Relaxed structures from a DFT study of SiHF adsorbed on Ru(0001)

They can include metastable forms and reference structures, such as a clean host or a free molecule. Learned potentials proposed many of the starting structures, and made any amorphous part.

A slab (FHRu64Si), relaxed in rev-vdW-DF2 with the first 32 atoms held:
67
Lattice="10.8425 0 0 -5.4212 9.3898 0 0 0 22.5" pbc="T T F"
Ru 0 1.565 6
Ru 2.711 1.565 6
Ru 5.421 1.565 6
Ru 8.132 1.565 6
Ru -1.355 3.912 6
Ru 1.355 3.912 6
Ru 4.066 3.912 6
Ru 6.777 3.912 6
Ru -2.711 6.26 6
Ru 0 6.26 6
Ru 2.711 6.26 6
Ru 5.421 6.26 6
Ru -4.066 8.607 6
Ru -1.355 8.607 6
Ru 1.355 8.607 6
Ru 4.066 8.607 6
Ru 1.355 0.783 8.138
Ru 4.066 0.783 8.138
Ru 6.777 0.783 8.138
Ru 9.487 0.783 8.138
Ru 0 3.13 8.138
Ru 2.711 3.13 8.138
Ru 5.421 3.13 8.138
Ru 8.132 3.13 8.138
Ru -1.355 5.477 8.138
Ru 1.355 5.477 8.138
Ru 4.066 5.477 8.138
Ru 6.777 5.477 8.138
Ru -2.711 7.825 8.138
Ru 0 7.825 8.138
Ru 2.711 7.825 8.138
Ru 5.421 7.825 8.138
Ru -1.35 3.904 10.245
Ru -4.063 8.608 10.243
Ru 0.005 1.559 10.272
Ru 2.715 1.56 10.267
Ru 5.427 1.564 10.272
Ru 8.136 1.559 10.274
Ru 1.359 3.907 10.267
Ru 4.073 3.91 10.269
Ru 6.785 3.908 10.279
Ru -2.699 6.259 10.276
Ru 0.007 6.265 10.252
Ru 2.722 6.256 10.273
Ru 5.427 6.258 10.278
Ru -1.343 8.601 10.254
Ru 1.369 8.607 10.276
Ru 4.068 8.602 10.276
Ru 1.363 0.775 12.33
Ru 4.063 0.777 12.33
Ru 6.777 0.786 12.334
Ru 9.492 0.783 12.332
Ru 0.001 3.137 12.329
Ru 2.709 3.128 12.329
Ru 5.418 3.122 12.332
Ru 8.137 3.114 12.331
Ru 1.352 5.473 12.329
Ru 4.061 5.476 12.333
Ru 0.011 7.827 12.333
Ru 2.716 7.818 12.336
Ru 5.415 7.828 12.33
Ru -1.321 5.45 12.374
Ru 6.751 5.461 12.353
Ru -2.717 7.861 12.376
Si -2.239 6.526 14.304
F 7.305 5.777 15.003
H -1.471 6.965 15.514

A slab (FHRu64Si), relaxed in rev-vdW-DF2 with the first 32 atoms held:
67
Lattice="10.8425 0 0 -5.4212 9.3898 0 0 0 22.5" pbc="T T F"
Ru 0 1.565 6
Ru 2.711 1.565 6
Ru 5.421 1.565 6
Ru 8.132 1.565 6
Ru -1.355 3.912 6
Ru 1.355 3.912 6
Ru 4.066 3.912 6
Ru 6.777 3.912 6
Ru -2.711 6.26 6
Ru 0 6.26 6
Ru 2.711 6.26 6
Ru 5.421 6.26 6
Ru -4.066 8.607 6
Ru -1.355 8.607 6
Ru 1.355 8.607 6
Ru 4.066 8.607 6
Ru 1.355 0.783 8.138
Ru 4.066 0.783 8.138
Ru 6.777 0.783 8.138
Ru 9.487 0.783 8.138
Ru 0 3.13 8.138
Ru 2.711 3.13 8.138
Ru 5.421 3.13 8.138
Ru 8.132 3.13 8.138
Ru -1.355 5.477 8.138
Ru 1.355 5.477 8.138
Ru 4.066 5.477 8.138
Ru 6.777 5.477 8.138
Ru -2.711 7.825 8.138
Ru 0 7.825 8.138
Ru 2.711 7.825 8.138
Ru 5.421 7.825 8.138
Ru 0.002 1.559 10.27
Ru 2.714 1.563 10.269
Ru 5.431 1.562 10.267
Ru 8.143 1.557 10.255
Ru -1.355 3.912 10.271
Ru 1.362 3.914 10.27
Ru 4.075 3.911 10.267
Ru 6.782 3.913 10.263
Ru -2.708 6.254 10.263
Ru 0.012 6.254 10.255
Ru 2.725 6.259 10.276
Ru 5.418 6.262 10.28
Ru -4.061 8.6 10.267
Ru -1.348 8.601 10.267
Ru 1.362 8.604 10.266
Ru 4.074 8.596 10.276
Ru 1.362 0.76 12.345
Ru 4.076 0.777 12.324
Ru 6.779 0.782 12.329
Ru 9.477 0.754 12.332
Ru 2.733 3.136 12.345
Ru 5.426 3.126 12.329
Ru 1.375 5.5 12.332
Ru 4.065 5.467 12.333
Ru 6.767 5.483 12.335
Ru -2.705 7.823 12.329
Ru 0.001 7.823 12.329
Ru 2.71 7.825 12.329
Ru 5.43 7.831 12.333
Ru 0.055 3.098 12.409
Ru 8.06 3.077 12.377
Ru -1.346 5.566 12.377
H 1.337 2.358 13.468
Si -1.396 3.936 14.073
F -1.38 3.927 15.676

A slab (FHRu64Si), relaxed in rev-vdW-DF2 with the first 32 atoms held:
67
Lattice="10.8425 0 0 -5.4212 9.3898 0 0 0 22.5" pbc="T T F"
Ru 0 1.565 6
Ru 2.711 1.565 6
Ru 5.421 1.565 6
Ru 8.132 1.565 6
Ru -1.355 3.912 6
Ru 1.355 3.912 6
Ru 4.066 3.912 6
Ru 6.777 3.912 6
Ru -2.711 6.26 6
Ru 0 6.26 6
Ru 2.711 6.26 6
Ru 5.421 6.26 6
Ru -4.066 8.607 6
Ru -1.355 8.607 6
Ru 1.355 8.607 6
Ru 4.066 8.607 6
Ru 1.355 0.783 8.138
Ru 4.066 0.783 8.138
Ru 6.777 0.783 8.138
Ru 9.487 0.783 8.138
Ru 0 3.13 8.138
Ru 2.711 3.13 8.138
Ru 5.421 3.13 8.138
Ru 8.132 3.13 8.138
Ru -1.355 5.477 8.138
Ru 1.355 5.477 8.138
Ru 4.066 5.477 8.138
Ru 6.777 5.477 8.138
Ru -2.711 7.825 8.138
Ru 0 7.825 8.138
Ru 2.711 7.825 8.138
Ru 5.421 7.825 8.138
Ru -4.065 8.604 10.243
Ru 1.366 8.607 10.245
Ru 0.006 1.566 10.276
Ru 2.715 1.561 10.278
Ru 5.43 1.56 10.279
Ru 8.139 1.565 10.274
Ru -1.348 3.901 10.276
Ru 1.364 3.905 10.273
Ru 4.072 3.908 10.269
Ru 6.78 3.908 10.272
Ru -2.699 6.252 10.254
Ru -0.001 6.252 10.253
Ru 2.717 6.259 10.267
Ru 5.428 6.259 10.267
Ru -1.349 8.598 10.276
Ru 4.074 8.605 10.272
Ru 1.349 0.786 12.33
Ru 6.793 0.786 12.331
Ru 9.489 0.778 12.332
Ru 0.008 3.129 12.336
Ru 2.709 3.135 12.333
Ru 5.427 3.137 12.332
Ru 8.129 3.128 12.334
Ru -1.352 5.467 12.333
Ru 1.357 5.483 12.329
Ru 4.067 5.48 12.329
Ru 6.78 5.483 12.33
Ru 2.705 7.821 12.33
Ru 5.432 7.822 12.33
Ru 4.067 0.813 12.354
Ru -2.745 7.811 12.375
Ru 0.042 7.809 12.374
Si -1.35 8.07 14.303
F 4.069 0.185 14.992
H -1.346 7.195 15.519

A slab (FHRu64Si), relaxed in rev-vdW-DF2 with the first 32 atoms held:
67
Lattice="10.8425 0 0 -5.4212 9.3898 0 0 0 22.5" pbc="T T F"
Ru 0 1.565 6
Ru 2.711 1.565 6
Ru 5.421 1.565 6
Ru 8.132 1.565 6
Ru -1.355 3.912 6
Ru 1.355 3.912 6
Ru 4.066 3.912 6
Ru 6.777 3.912 6
Ru -2.711 6.26 6
Ru 0 6.26 6
Ru 2.711 6.26 6
Ru 5.421 6.26 6
Ru -4.066 8.607 6
Ru -1.355 8.607 6
Ru 1.355 8.607 6
Ru 4.066 8.607 6
Ru 1.355 0.783 8.138
Ru 4.066 0.783 8.138
Ru 6.777 0.783 8.138
Ru 9.487 0.783 8.138
Ru 0 3.13 8.138
Ru 2.711 3.13 8.138
Ru 5.421 3.13 8.138
Ru 8.132 3.13 8.138
Ru -1.355 5.477 8.138
Ru 1.355 5.477 8.138
Ru 4.066 5.477 8.138
Ru 6.777 5.477 8.138
Ru -2.711 7.825 8.138
Ru 0 7.825 8.138
Ru 2.711 7.825 8.138
Ru 5.421 7.825 8.138
Ru 4.067 3.898 10.238
Ru -4.053 8.614 10.238
Ru 0.005 1.558 10.276
Ru 2.718 1.561 10.272
Ru 5.432 1.56 10.28
Ru 8.139 1.558 10.27
Ru -1.353 3.911 10.268
Ru 1.364 3.912 10.276
Ru 6.78 3.909 10.27
Ru 2.716 6.248 10.258
Ru -2.705 6.258 10.27
Ru 0.009 6.257 10.27
Ru 5.426 6.257 10.264
Ru -1.346 8.6 10.28
Ru 1.35 8.61 10.252
Ru 4.079 8.609 10.258
Ru 1.357 0.789 12.331
Ru 4.07 0.78 12.332
Ru 6.768 0.803 12.33
Ru 9.5 0.814 12.34
Ru -0.004 3.133 12.328
Ru 2.706 3.126 12.331
Ru 5.426 3.138 12.324
Ru 8.128 3.127 12.331
Ru -1.354 5.482 12.331
Ru 1.334 5.451 12.34
Ru 6.788 5.471 12.338
Ru -2.715 7.817 12.324
Ru -0.023 7.822 12.33
Ru 4.071 5.431 12.373
Ru 5.464 7.843 12.373
Ru 2.663 7.852 12.41
Si 4.088 7.03 14.114
H 2.421 7.992 14.063
F 4.078 7.035 15.716

A slab (FHRu64Si), relaxed in rev-vdW-DF2 with the first 32 atoms held:
67
Lattice="10.8425 0 0 -5.4212 9.3898 0 0 0 22.5" pbc="T T F"
Ru 0 1.565 6
Ru 2.711 1.565 6
Ru 5.421 1.565 6
Ru 8.132 1.565 6
Ru -1.355 3.912 6
Ru 1.355 3.912 6
Ru 4.066 3.912 6
Ru 6.777 3.912 6
Ru -2.711 6.26 6
Ru 0 6.26 6
Ru 2.711 6.26 6
Ru 5.421 6.26 6
Ru -4.066 8.607 6
Ru -1.355 8.607 6
Ru 1.355 8.607 6
Ru 4.066 8.607 6
Ru 1.355 0.783 8.138
Ru 4.066 0.783 8.138
Ru 6.777 0.783 8.138
Ru 9.487 0.783 8.138
Ru 0 3.13 8.138
Ru 2.711 3.13 8.138
Ru 5.421 3.13 8.138
Ru 8.132 3.13 8.138
Ru -1.355 5.477 8.138
Ru 1.355 5.477 8.138
Ru 4.066 5.477 8.138
Ru 6.777 5.477 8.138
Ru -2.711 7.825 8.138
Ru 0 7.825 8.138
Ru 2.711 7.825 8.138
Ru 5.421 7.825 8.138
Ru 8.143 1.564 10.245
Ru 0.006 6.251 10.245
Ru 0.012 1.56 10.277
Ru 2.709 1.566 10.277
Ru 5.422 1.56 10.252
Ru -1.346 3.907 10.27
Ru 1.366 3.905 10.277
Ru 4.073 3.911 10.273
Ru 6.785 3.906 10.268
Ru -2.701 6.256 10.268
Ru 2.715 6.254 10.28
Ru 5.427 6.257 10.268
Ru -4.062 8.602 10.273
Ru -1.35 8.609 10.252
Ru 1.356 8.607 10.276
Ru 4.073 8.606 10.28
Ru 1.356 0.774 12.335
Ru 4.064 0.783 12.332
Ru 9.499 0.789 12.331
Ru 0.002 3.129 12.334
Ru 2.718 3.134 12.335
Ru 5.428 3.123 12.331
Ru 8.131 3.123 12.33
Ru -1.349 5.481 12.33
Ru 1.356 5.464 12.331
Ru 4.074 5.472 12.333
Ru 6.779 5.476 12.329
Ru -2.702 7.823 12.331
Ru 5.43 7.821 12.333
Ru 6.787 0.816 12.374
Ru -0.024 7.798 12.374
Ru 2.739 7.809 12.352
Si 0.886 8.878 14.307
F 2.177 8.133 15.021
H 0.11 9.326 15.509

A slab (FHRu64Si), relaxed in rev-vdW-DF2 with the first 32 atoms held:
67
Lattice="10.8425 0 0 -5.4212 9.3898 0 0 0 22.5" pbc="T T F"
Ru 0 1.565 6
Ru 2.711 1.565 6
Ru 5.421 1.565 6
Ru 8.132 1.565 6
Ru -1.355 3.912 6
Ru 1.355 3.912 6
Ru 4.066 3.912 6
Ru 6.777 3.912 6
Ru -2.711 6.26 6
Ru 0 6.26 6
Ru 2.711 6.26 6
Ru 5.421 6.26 6
Ru -4.066 8.607 6
Ru -1.355 8.607 6
Ru 1.355 8.607 6
Ru 4.066 8.607 6
Ru 1.355 0.783 8.138
Ru 4.066 0.783 8.138
Ru 6.777 0.783 8.138
Ru 9.487 0.783 8.138
Ru 0 3.13 8.138
Ru 2.711 3.13 8.138
Ru 5.421 3.13 8.138
Ru 8.132 3.13 8.138
Ru -1.355 5.477 8.138
Ru 1.355 5.477 8.138
Ru 4.066 5.477 8.138
Ru 6.777 5.477 8.138
Ru -2.711 7.825 8.138
Ru 0 7.825 8.138
Ru 2.711 7.825 8.138
Ru 5.421 7.825 8.138
Ru -1.356 3.918 10.239
Ru -4.058 8.593 10.239
Ru 0.009 1.561 10.264
Ru 2.717 1.554 10.257
Ru 5.426 1.564 10.27
Ru 8.141 1.562 10.271
Ru 1.354 3.915 10.258
Ru 4.083 3.915 10.253
Ru 6.781 3.905 10.28
Ru -2.702 6.255 10.274
Ru 0.009 6.253 10.277
Ru 2.718 6.252 10.268
Ru 5.425 6.256 10.278
Ru -1.35 8.607 10.276
Ru 1.364 8.605 10.268
Ru 4.076 8.605 10.269
Ru 4.092 0.756 12.337
Ru 6.778 0.787 12.331
Ru 9.482 0.776 12.338
Ru 5.45 3.127 12.33
Ru 8.138 3.122 12.326
Ru -1.348 5.484 12.331
Ru 1.352 5.507 12.339
Ru 4.083 5.5 12.331
Ru 6.78 5.475 12.331
Ru -2.699 7.824 12.33
Ru 0.006 7.828 12.33
Ru 2.715 7.821 12.33
Ru 5.421 7.827 12.326
Ru 1.36 0.736 12.374
Ru -0.034 3.147 12.373
Ru 2.763 3.157 12.414
Si 1.34 2.33 14.116
H 3.011 3.285 14.067
F 1.355 2.332 15.719
